Relaxed structures from a DFT study of these cases, among others:
- the reaction HfH3* + F* + H2(g) → HfH4* + HF(g) at a top Hf atom (originally bonded to 6 F) on HfF4(100)
- the reaction HfH4* → Hf vacancy + HfH4(g) at a top Hf atom (originally bonded to 6 F) on HfF4(100)
- the reaction Hf* + 4 F* → Hf vacancy + HfF4(g) at a top Hf atom (originally bonded to 6 F) on HfF4(100)
- the reaction Hf* + 4 F* + 4 H2(g) → Hf vacancy + HfH4(g) + 4 HF(g) at a top Hf atom (originally bonded to 6 F) on HfF4(100)
- the etch reaction HfF4(s) + 4 H2(g) → HfH4(g) + 4 HF(g) of bulk HfF4 (C2/c)
- the reaction HfH3* + F* + SiH4(g) → HfH4* + SiH3F(g) at a top Hf atom (originally bonded to 6 F) on HfF4(100)
- the reaction Hf* + 4 F* + 4 SiH4(g) → Hf vacancy + HfH4(g) + 4 SiH3F(g) at a top Hf atom (originally bonded to 6 F) on HfF4(100)
- a top Hf atom (originally bonded to 6 F) carrying 3 H (the surface has 3 F fewer) on HfF4(100)

They can include metastable forms and reference structures, such as a clean host or a free molecule. Learned potentials proposed many of the starting structures, and made any amorphous part.

A slab (F124H4Hf32), relaxed in r2SCAN+rVV10 with the first 54 atoms held:
160
Lattice="12.5099 0 0 -3.1301 12.1119 0 0 0 32.5" pbc="T T F"
F 6.862 3.337 6
F -0.847 4.198 6.009
F -0.958 9.393 6
F 3.844 10.254 6.009
F 12.185 1.041 6.611
F 3.534 3.062 6.595
F 4.365 7.097 6.611
F 8.224 9.118 6.595
F 9.27 5.714 6.898
F 1.45 11.769 6.898
F 7.005 0.626 7.086
F -0.815 6.682 7.086
F 9.272 3.13 7.294
F 1.452 9.186 7.294
Hf 7.364 2.529 7.61
Hf 10.753 4.718 7.566
Hf -0.456 8.585 7.61
Hf 2.933 10.774 7.566
F 1.586 2.205 8.095
F 6.276 8.261 8.095
F 4.196 5.037 8.199
F 8.885 11.093 8.199
F 5.468 2.561 8.308
F 10.158 8.617 8.308
F 11.482 2.902 8.389
F 3.661 8.958 8.389
Hf -0.117 1.059 8.47
Hf 3.429 3.119 8.461
Hf 4.573 7.115 8.47
Hf 8.118 9.175 8.461
F 7.421 4.031 8.985
F -0.319 5.206 9.028
F -0.399 10.087 8.985
F 4.371 11.262 9.028
F 1.973 4.347 9.243
F 6.662 10.404 9.243
F 10.512 0.708 9.254
F 3.602 1.217 9.28
F 8.157 1.512 9.276
F 6.129 6.044 9.302
F 2.691 6.764 9.254
F 8.292 7.274 9.28
F 0.337 7.568 9.277
F -1.691 12.1 9.302
F 9.638 5.04 9.384
F 1.818 11.096 9.384
F 0.243 1.979 10.409
F 4.248 3.604 10.396
Hf 7.881 5.522 10.368
Hf 1.084 5.927 10.354
F 4.932 8.034 10.41
F 8.938 9.661 10.396
Hf 0.06 11.578 10.368
Hf 5.774 11.983 10.354
F -0.699 6.362 11.347
F 7.166 0.355 11.427
F 8.673 3.897 11.434
F 6.284 4.611 11.437
F 2.786 5.39 11.413
F 6.968 7.007 11.44
F 0.857 9.966 11.437
F -1.521 10.64 11.413
F 7.477 11.468 11.408
F 4.67 0.383 11.5
F 2.28 0.918 11.518
F 9.415 1.517 11.538
F 0.617 4.201 11.49
F 1.641 7.543 11.528
F 5.293 10.273 11.466
F 9.313 6.431 11.563
F 0.006 0.39 12.339
Hf 4.376 4.409 12.319
Hf 5.623 8.31 12.324
F 7.472 9.159 12.318
Hf 9.094 10.484 12.299
Hf 0.904 2.269 12.351
F 2.785 3.062 12.372
F 4.692 6.429 12.386
F 5.184 2.542 12.727
F 3.62 8.617 12.709
F 11.422 2.562 12.786
F 9.829 8.636 12.781
F -0.28 8.18 12.973
F 2.538 10.803 13.021
Hf 5.982 0.693 13.128
Hf 9.396 2.904 13.129
F 10.393 4.739 13.1
Hf 10.653 6.778 13.117
Hf 1.619 8.933 13.094
F 7.544 2.075 13.246
F -0.086 5.846 13.728
F 4.028 0.507 13.934
F 8.03 4.359 13.856
F 6.487 7.192 13.882
F -2.071 10.85 13.931
F 4.524 11.777 13.905
F 9.757 0.964 13.999
F 1.62 1.197 14.024
F 0.936 3.556 14.035
F 5.592 4.673 13.978
F 3.074 4.877 13.976
F 5.642 9.597 13.959
F 0.305 10.226 14.036
F 7.913 10.947 13.952
F 1.892 7.132 14.109
F 8.917 6.573 14.2
Hf 1.357 5.327 15.049
F -1.494 7.535 15.026
F 2.413 9.329 15.005
Hf 6.175 11.305 15.031
F 6.061 1.186 15.136
F 9.882 3.185 15.092
Hf -0.584 11.75 15.078
Hf 7.03 5.637 15.173
H 5.102 6.334 15.475
F -0.563 4.588 15.796
F 6.834 3.532 15.927
F 7.101 9.801 16.048
H 2.854 6.049 16.102
F 8.42 0.673 16.195
F 2.988 1.457 16.197
F -1.051 9.977 16.179
F 4.591 10.377 16.155
F 0.918 0.01 16.264
F 10.739 0.084 16.332
F 7.426 7.325 16.29
F 1.106 11.303 16.26
F 8.677 5.173 16.398
F 0.556 6.71 16.366
H 4.174 4.315 16.481
F 1.666 3.967 16.61
Hf 7.006 1.852 17.038
F 11.486 2.373 16.987
Hf 10.358 4.164 16.969
H 6.137 5.395 16.999
Hf -0.949 8.083 16.997
F 3.56 8.099 17.035
Hf 2.705 10.058 16.959
F 9.543 8.525 17.052
Hf 4.415 6.204 17.205
F 0.966 8.948 17.204
F 10.758 6.194 17.338
F 5.016 2.287 17.409
F 8.836 2.825 17.402
F 3.167 12.036 17.413
Hf 3.135 2.952 17.613
Hf 12.104 0.598 17.748
Hf 7.568 8.763 17.834
F 1.287 1.732 18.097
F 5.786 7.501 18.101
F 8.823 10.716 18.1
F 3.399 4.974 18.485
F 6.349 10.034 18.557
F 10.764 4.073 18.802
F 2.827 9.872 18.822
F 7.031 1.988 18.913
F -0.974 8.303 18.86
F 11.361 0.931 19.432
F 3.335 2.565 19.436
F 8.256 7.919 19.368

A slab (F124H4Hf32), relaxed in r2SCAN+rVV10 with the first 54 atoms held:
160
Lattice="12.5099 0 0 -3.1301 12.1119 0 0 0 32.5" pbc="T T F"
F 6.862 3.337 6
F -0.847 4.198 6.009
F -0.958 9.393 6
F 3.844 10.254 6.009
F 12.185 1.041 6.611
F 3.534 3.062 6.595
F 4.365 7.097 6.611
F 8.224 9.118 6.595
F 9.27 5.714 6.898
F 1.45 11.769 6.898
F 7.005 0.626 7.086
F -0.815 6.682 7.086
F 9.272 3.13 7.294
F 1.452 9.186 7.294
Hf 7.364 2.529 7.61
Hf 10.753 4.718 7.566
Hf -0.456 8.585 7.61
Hf 2.933 10.774 7.566
F 1.586 2.205 8.095
F 6.276 8.261 8.095
F 4.196 5.037 8.199
F 8.885 11.093 8.199
F 5.468 2.561 8.308
F 10.158 8.617 8.308
F 11.482 2.902 8.389
F 3.661 8.958 8.389
Hf -0.117 1.059 8.47
Hf 3.429 3.119 8.461
Hf 4.573 7.115 8.47
Hf 8.118 9.175 8.461
F 7.421 4.031 8.985
F -0.319 5.206 9.028
F -0.399 10.087 8.985
F 4.371 11.262 9.028
F 1.973 4.347 9.243
F 6.662 10.404 9.243
F 10.512 0.708 9.254
F 3.602 1.217 9.28
F 8.157 1.512 9.276
F 6.129 6.044 9.302
F 2.691 6.764 9.254
F 8.292 7.274 9.28
F 0.337 7.568 9.277
F -1.691 12.1 9.302
F 9.638 5.04 9.384
F 1.818 11.096 9.384
F 0.243 1.979 10.409
F 4.248 3.604 10.396
Hf 7.881 5.522 10.368
Hf 1.084 5.927 10.354
F 4.932 8.034 10.41
F 8.938 9.661 10.396
Hf 0.06 11.578 10.368
Hf 5.774 11.983 10.354
F -0.703 6.407 11.349
F 6.294 4.592 11.423
F 2.771 5.396 11.424
F 0.839 9.956 11.433
F 5.299 10.254 11.444
F -1.535 10.651 11.413
F 7.466 11.457 11.421
F 7.178 0.3 11.45
F 4.663 0.393 11.522
F 2.28 0.912 11.515
F 9.446 1.525 11.5
F 8.695 3.926 11.466
F 0.592 4.211 11.458
F 9.348 6.438 11.509
F 6.976 6.974 11.521
F 1.607 7.555 11.534
Hf 0.913 2.27 12.334
F 2.785 3.068 12.326
Hf 4.379 4.418 12.311
F 4.689 6.433 12.341
Hf 5.607 8.325 12.329
Hf 9.081 10.49 12.321
F -0.009 0.402 12.35
F 7.471 9.139 12.356
F 5.18 2.569 12.733
F 3.611 8.618 12.708
F 11.421 2.576 12.752
F 9.845 8.637 12.773
F 2.549 10.805 12.998
Hf 5.974 0.713 13.144
F 7.563 2.038 13.117
Hf 9.423 2.857 13.124
Hf 10.656 6.773 13.085
F -0.286 8.187 13.098
Hf 1.614 8.948 13.104
F 10.348 4.757 13.184
F -0.077 5.852 13.685
F 8.033 4.203 13.934
F 5.644 4.75 13.948
F 5.587 9.696 13.915
F -2.093 10.868 13.922
F 4.095 0.539 14.027
F 9.695 0.892 13.964
F 1.656 1.212 14.006
F 0.924 3.576 13.951
F 3.122 4.838 13.979
F 8.695 6.602 13.974
F 6.269 7.271 14.036
F 0.307 10.31 13.976
F 7.891 10.943 13.983
F 1.949 7.112 14.057
F 4.38 11.815 14.109
Hf 1.375 5.326 15.016
F -1.688 7.361 15.045
F 2.364 9.325 15.03
F 6.095 1.54 15.092
F 9.966 3.075 15.076
Hf 7.151 5.667 15.064
Hf 6.138 11.292 15.104
Hf -0.604 11.769 15.096
F -0.522 4.593 15.771
H 5.383 5.982 15.966
F 7.072 9.701 16.005
F 8.897 5.201 16.147
H 2.83 5.997 16.09
F -1.093 9.903 16.07
F 8.405 0.739 16.226
F 2.973 1.422 16.248
F 6.744 3.895 16.229
F 0.529 6.775 16.243
F 4.583 10.319 16.243
F -2.248 12.105 16.247
F 1.025 11.262 16.296
F 10.698 0.009 16.401
F 1.677 3.798 16.393
F 7.486 7.149 16.401
H 4.118 4.372 16.661
F 11.516 2.322 16.946
Hf 10.428 4.122 16.948
Hf 6.968 1.955 17.027
Hf -0.995 8.06 16.983
F 9.497 8.49 17.045
Hf 2.645 10.073 17
F 3.353 8.08 17.238
F 3.103 12.102 17.209
F 0.895 8.964 17.264
F 8.793 2.932 17.364
F 10.832 6.142 17.411
F 4.982 2.322 17.495
Hf 4.256 6.178 17.45
Hf 3.094 3.01 17.651
Hf 12.104 0.563 17.798
Hf 7.529 8.751 17.847
F 5.734 7.673 17.969
F 8.918 10.7 18.137
F 1.269 1.672 18.165
H 2.846 5.016 18.188
F 6.434 10.152 18.532
F 5.289 5.176 18.696
F 10.811 3.987 18.784
F -1.055 8.325 18.836
F 7.091 1.824 18.889
F 2.728 10.086 18.87
F 11.279 0.941 19.43
F 8.192 7.922 19.397
F 3.201 2.86 19.51

A slab (F124H4Hf32), relaxed in r2SCAN+rVV10 with the first 54 atoms held:
160
Lattice="12.5099 0 0 -3.1301 12.1119 0 0 0 32.5" pbc="T T F"
F 6.862 3.337 6
F -0.847 4.198 6.009
F -0.958 9.393 6
F 3.844 10.254 6.009
F 12.185 1.041 6.611
F 3.534 3.062 6.595
F 4.365 7.097 6.611
F 8.224 9.118 6.595
F 9.27 5.714 6.898
F 1.45 11.769 6.898
F 7.005 0.626 7.086
F -0.815 6.682 7.086
F 9.272 3.13 7.294
F 1.452 9.186 7.294
Hf 7.364 2.529 7.61
Hf 10.753 4.718 7.566
Hf -0.456 8.585 7.61
Hf 2.933 10.774 7.566
F 1.586 2.205 8.095
F 6.276 8.261 8.095
F 4.196 5.037 8.199
F 8.885 11.093 8.199
F 5.468 2.561 8.308
F 10.158 8.617 8.308
F 11.482 2.902 8.389
F 3.661 8.958 8.389
Hf -0.117 1.059 8.47
Hf 3.429 3.119 8.461
Hf 4.573 7.115 8.47
Hf 8.118 9.175 8.461
F 7.421 4.031 8.985
F -0.319 5.206 9.028
F -0.399 10.087 8.985
F 4.371 11.262 9.028
F 1.973 4.347 9.243
F 6.662 10.404 9.243
F 10.512 0.708 9.254
F 3.602 1.217 9.28
F 8.157 1.512 9.276
F 6.129 6.044 9.302
F 2.691 6.764 9.254
F 8.292 7.274 9.28
F 0.337 7.568 9.277
F -1.691 12.1 9.302
F 9.638 5.04 9.384
F 1.818 11.096 9.384
F 0.243 1.979 10.409
F 4.248 3.604 10.396
Hf 7.881 5.522 10.368
Hf 1.084 5.927 10.354
F 4.932 8.034 10.41
F 8.938 9.661 10.396
Hf 0.06 11.578 10.368
Hf 5.774 11.983 10.354
F -0.702 6.406 11.348
F 7.178 0.3 11.45
F 6.294 4.592 11.423
F 2.77 5.396 11.423
F 0.839 9.957 11.433
F 5.299 10.254 11.444
F -1.536 10.651 11.413
F 7.467 11.457 11.421
F 4.663 0.392 11.521
F 2.28 0.911 11.515
F 9.446 1.525 11.499
F 8.695 3.926 11.466
F 0.592 4.211 11.458
F 9.348 6.438 11.509
F 6.976 6.974 11.52
F 1.607 7.556 11.533
Hf 0.913 2.27 12.334
F 2.784 3.068 12.326
Hf 4.379 4.417 12.31
F 4.689 6.432 12.34
Hf 5.607 8.325 12.329
Hf 9.081 10.49 12.321
F -0.009 0.402 12.351
F 7.471 9.139 12.356
F 5.18 2.568 12.732
F 3.611 8.619 12.708
F 11.421 2.576 12.751
F 9.844 8.637 12.773
F 2.548 10.805 12.999
Hf 5.974 0.712 13.145
F 7.564 2.038 13.115
Hf 9.423 2.856 13.124
Hf 10.656 6.773 13.086
F -0.287 8.187 13.095
Hf 1.614 8.948 13.105
F 10.348 4.757 13.182
F -0.078 5.853 13.686
F 8.033 4.202 13.934
F 5.644 4.748 13.948
F 5.588 9.695 13.916
F -2.093 10.869 13.923
F 4.095 0.538 14.027
F 9.695 0.892 13.964
F 1.657 1.213 14.007
F 0.923 3.577 13.951
F 3.121 4.838 13.977
F 8.695 6.6 13.975
F 6.27 7.27 14.035
F 0.307 10.308 13.978
F 7.891 10.942 13.984
F 1.949 7.112 14.055
F 4.381 11.815 14.109
Hf 1.375 5.327 15.016
F -1.688 7.365 15.044
F 2.365 9.324 15.031
F 6.097 1.541 15.092
F 9.968 3.076 15.075
Hf 7.15 5.665 15.064
Hf 6.138 11.292 15.105
Hf -0.604 11.77 15.097
F -0.52 4.596 15.773
H 5.383 5.983 15.965
F 7.074 9.704 16.01
F 8.897 5.201 16.147
H 2.838 5.999 16.084
F -1.095 9.907 16.073
F 8.405 0.738 16.227
F 2.973 1.422 16.249
F 6.745 3.894 16.229
F 0.531 6.779 16.242
F 4.584 10.319 16.245
F -2.249 12.11 16.246
F 1.026 11.263 16.294
F 10.7 0.013 16.4
F 1.68 3.8 16.394
F 7.485 7.149 16.4
H 4.117 4.373 16.663
F 11.519 2.328 16.943
Hf 10.429 4.125 16.949
Hf 6.969 1.955 17.028
Hf -0.994 8.062 16.984
F 9.497 8.493 17.048
Hf 2.645 10.073 17.002
F 3.352 8.08 17.242
F 3.103 12.102 17.21
F 0.895 8.966 17.265
F 8.795 2.932 17.363
F 10.832 6.145 17.408
F 4.982 2.321 17.496
Hf 4.256 6.177 17.453
Hf 3.094 3.009 17.654
Hf 12.103 0.567 17.796
Hf 7.529 8.746 17.849
F 5.733 7.672 17.97
F 8.923 10.708 18.144
F 1.269 1.679 18.167
H 2.846 5.018 18.195
F 6.439 10.149 18.539
F 5.296 5.171 18.689
F 10.809 3.996 18.785
F -1.053 8.323 18.837
F 7.092 1.825 18.891
F 2.726 10.09 18.872
F 11.255 0.955 19.416
F 8.189 7.901 19.392
F 3.204 2.854 19.513

A slab (F124H4Hf32), relaxed in r2SCAN+rVV10 with the first 54 atoms held:
160
Lattice="12.5099 0 0 -3.1301 12.1119 0 0 0 32.5" pbc="T T F"
F 6.862 3.337 6
F -0.847 4.198 6.009
F -0.958 9.393 6
F 3.844 10.254 6.009
F 12.185 1.041 6.611
F 3.534 3.062 6.595
F 4.365 7.097 6.611
F 8.224 9.118 6.595
F 9.27 5.714 6.898
F 1.45 11.769 6.898
F 7.005 0.626 7.086
F -0.815 6.682 7.086
F 9.272 3.13 7.294
F 1.452 9.186 7.294
Hf 7.364 2.529 7.61
Hf 10.753 4.718 7.566
Hf -0.456 8.585 7.61
Hf 2.933 10.774 7.566
F 1.586 2.205 8.095
F 6.276 8.261 8.095
F 4.196 5.037 8.199
F 8.885 11.093 8.199
F 5.468 2.561 8.308
F 10.158 8.617 8.308
F 11.482 2.902 8.389
F 3.661 8.958 8.389
Hf -0.117 1.059 8.47
Hf 3.429 3.119 8.461
Hf 4.573 7.115 8.47
Hf 8.118 9.175 8.461
F 7.421 4.031 8.985
F -0.319 5.206 9.028
F -0.399 10.087 8.985
F 4.371 11.262 9.028
F 1.973 4.347 9.243
F 6.662 10.404 9.243
F 10.512 0.708 9.254
F 3.602 1.217 9.28
F 8.157 1.512 9.276
F 6.129 6.044 9.302
F 2.691 6.764 9.254
F 8.292 7.274 9.28
F 0.337 7.568 9.277
F -1.691 12.1 9.302
F 9.638 5.04 9.384
F 1.818 11.096 9.384
F 0.243 1.979 10.409
F 4.248 3.604 10.396
Hf 7.881 5.522 10.368
Hf 1.084 5.927 10.354
F 4.932 8.034 10.41
F 8.938 9.661 10.396
Hf 0.06 11.578 10.368
Hf 5.774 11.983 10.354
F 7.136 0.317 11.388
F 0.608 4.194 11.444
F 6.279 4.612 11.402
F 2.776 5.401 11.42
F -0.642 6.358 11.434
F -1.526 10.633 11.416
F 7.471 11.463 11.423
F 4.662 0.383 11.502
F 2.286 0.903 11.537
F 9.412 1.507 11.534
F 8.632 3.904 11.458
F 9.344 6.45 11.523
F 6.976 7.004 11.465
F 1.647 7.585 11.5
F 0.864 9.981 11.467
F 5.302 10.266 11.476
F 0.015 0.372 12.342
Hf 0.909 2.271 12.341
Hf 4.388 4.425 12.31
Hf 5.621 8.314 12.333
Hf 9.087 10.475 12.304
F 2.779 3.071 12.35
F 4.686 6.451 12.36
F 7.481 9.153 12.35
F 11.417 2.531 12.718
F 5.154 2.558 12.737
F 3.626 8.643 12.763
F 9.852 8.625 12.764
F 10.393 4.731 12.964
Hf 5.955 0.71 13.093
F 7.534 2.079 13.123
Hf 9.42 2.912 13.12
Hf 10.651 6.761 13.148
F -0.257 8.118 13.075
Hf 1.611 8.909 13.121
F 2.505 10.81 13.141
F 4.538 11.811 13.809
F 0.884 3.629 13.914
F 5.717 4.731 13.894
F 6.438 7.237 13.923
F -2.134 10.813 13.949
F 3.981 0.538 13.975
F 9.726 1.042 14.046
F 3.195 4.866 13.967
F 1.906 6.992 13.982
F 5.662 9.62 13.99
F 0.249 10.242 13.994
F 7.864 10.963 13.993
F 1.564 1.208 14.076
F 8.122 4.193 14.07
F -0.277 5.807 14.068
F 8.854 6.495 14.09
F 10.252 3.286 15.022
Hf 6.103 11.373 15
F 6.088 1.272 15.052
Hf 1.476 5.255 15.099
F -1.648 7.62 15.082
F 2.261 9.182 15.077
Hf -0.649 11.729 15.088
Hf 7.071 5.665 15.205
H 5.224 6.245 15.58
F 2.295 3.621 16.026
F 6.643 3.748 16.047
F 7.705 7.47 16.102
F 4.457 10.404 16.057
F 8.292 0.663 16.183
F -0.137 4.457 16.21
H 2.889 5.953 16.247
F -1.009 9.946 16.212
F 1.127 11.263 16.179
F 10.647 0.181 16.311
F 0.682 6.839 16.269
F 6.91 9.978 16.281
F -2.422 11.94 16.254
F 2.786 1.134 16.445
F 8.793 5.214 16.363
Hf 6.876 1.949 16.989
Hf 10.44 4.153 16.952
Hf -0.801 8.046 16.987
Hf 2.665 10.117 16.982
F 4.871 2.29 17.124
F 8.807 2.837 17.146
H 6.406 5.792 17.138
F 3.416 8.133 17.137
F 11.547 2.356 17.163
F 9.67 8.5 17.217
F 10.893 6.152 17.254
Hf 4.534 6.428 17.35
F 6.221 0.011 17.402
F 0.969 9.033 17.425
F 5.806 8.152 17.656
Hf 7.743 8.725 17.67
Hf 11.989 0.524 17.782
F 4.019 4.504 17.801
Hf 2.914 2.699 17.863
F 8.506 10.6 18.168
F 1.219 1.292 18.375
F 1.576 3.88 18.536
F 6.928 2.184 18.844
F 10.461 4.073 18.822
F 3.005 10.019 18.829
F -0.922 8.104 18.864
H 5.04 6.308 19.093
F 11.008 0.726 19.369
F 7.873 8.097 19.423
F 3.603 2.026 19.477
